Relaxed crystal structures

KY(CO3)2 (C2/c), relaxed in r2SCAN:
{"group": "C2/c", "cell": {"a": 8.388, "b": 9.565, "c": 6.908, "beta": 110.18}, "sites": [["K", "4e", 0, 0.1234, 0.25], ["Y", "4e", 0, 0.5945, 0.25], ["C", "8f", 0.2311, 0.3756, 0.2549], ["O", "8f", 0.0848, 0.3826, 0.105], ["O", "8f", 0.1739, 0.2302, 0.7233], ["O", "8f", 0.2317, 0.0212, 0.619]]}

YNb2O5N (P1), relaxed in r2SCAN:
{"group": "P1", "cell": {"a": 5.247, "b": 5.651, "c": 14.889, "alpha": 90.03, "beta": 89.9, "gamma": 89.58}, "sites": [["Y", "1a", 0, 0, 0], ["Y", "1a", -0.0007, 0.5036, 0.4956], ["Y", "1a", 0.4774, 0.9722, 0.4978], ["Y", "1a", 0.4821, 0.4719, 0.9998], ["Nb", "1a", 0.0491, 0.5434, 0.8291], ["Nb", "1a", 0.0604, 0.0406, 0.659], ["Nb", "1a", 0.4412, 0.4334, 0.3247], ["Nb", "1a", 0.441, 0.9338, 0.1699], ["Nb", "1a", 0.5343, 0.4213, 0.6566], ["Nb", "1a", 0.5589, 0.9217, 0.833], ["Nb", "1a", 0.9214, 0.5497, 0.1638], ["Nb", "1a", 0.9215, 0.05, 0.3307], ["O", "1a", 0.1087, 0.877, 0.2386], ["O", "1a", 0.1105, 0.3779, 0.2537], ["O", "1a", 0.158, 0.3235, 0.9126], ["O", "1a", 0.1982, 0.6798, 0.088], ["O", "1a", 0.2781, 0.7952, 0.9072], ["O", "1a", 0.2007, 0.1793, 0.4034], ["O", "1a", 0.3233, 0.1504, 0.0821], ["O", "1a", 0.3219, 0.6518, 0.4095], ["O", "1a", 0.3756, 0.5962, 0.7597], ["O", "1a", 0.3815, 0.0921, 0.7443], ["O", "1a", 0.659, 0.1435, 0.9148], ["O", "1a", 0.6606, 0.6444, 0.58], ["O", "1a", 0.7572, 0.1674, 0.5937], ["O", "1a", 0.7743, 0.666, 0.9084], ["O", "1a", 0.7096, 0.3067, 0.4061], ["O", "1a", 0.7096, 0.8064, 0.0871], ["O", "1a", 0.8183, 0.8294, 0.4117], ["O", "1a", 0.8212, 0.328, 0.0813], ["O", "1a", 0.864, 0.3727, 0.7457], ["O", "1a", 0.8806, 0.8649, 0.764], ["N", "1a", 0.1589, 0.8125, 0.5852], ["N", "1a", 0.264, 0.2926, 0.5917], ["N", "1a", 0.6078, 0.6205, 0.2368], ["N", "1a", 0.6102, 0.121, 0.255]]}

YNb2O5N (Pnma), relaxed in r2SCAN:
{"group": "Pnma", "cell": {"a": 11.253, "b": 7.47, "c": 5.233}, "sites": [["Y", "4c", 0.4575, 0.25, 0.0461], ["Nb", "8d", 0.3558, 0.5026, 0.5312], ["O", "8d", 0.2936, 0.4338, 0.8894], ["O", "8d", 0.5275, 0.4562, 0.7409], ["O", "4c", 0.6135, 0.25, 0.3136], ["N", "4c", 0.3555, 0.25, 0.449]]}

YNb2O5N (P21/c), relaxed in r2SCAN:
{"group": "P2_1/c", "cell": {"a": 7.509, "b": 5.233, "c": 11.237, "beta": 89.9}, "sites": [["Y", "4e", 0.2484, 0.0442, 0.457], ["Nb", "4e", 0.516, 0.5302, 0.3558], ["Nb", "4e", 0.0116, 0.5329, 0.356], ["O", "4e", 0.4312, 0.8852, 0.2931], ["O", "4e", 0.0644, 0.891, 0.2938], ["O", "4e", 0.4551, 0.7419, 0.5286], ["O", "4e", 0.0422, 0.7399, 0.5257], ["O", "4e", 0.2553, 0.3119, 0.6135], ["N", "4e", 0.2521, 0.4469, 0.3552]]}
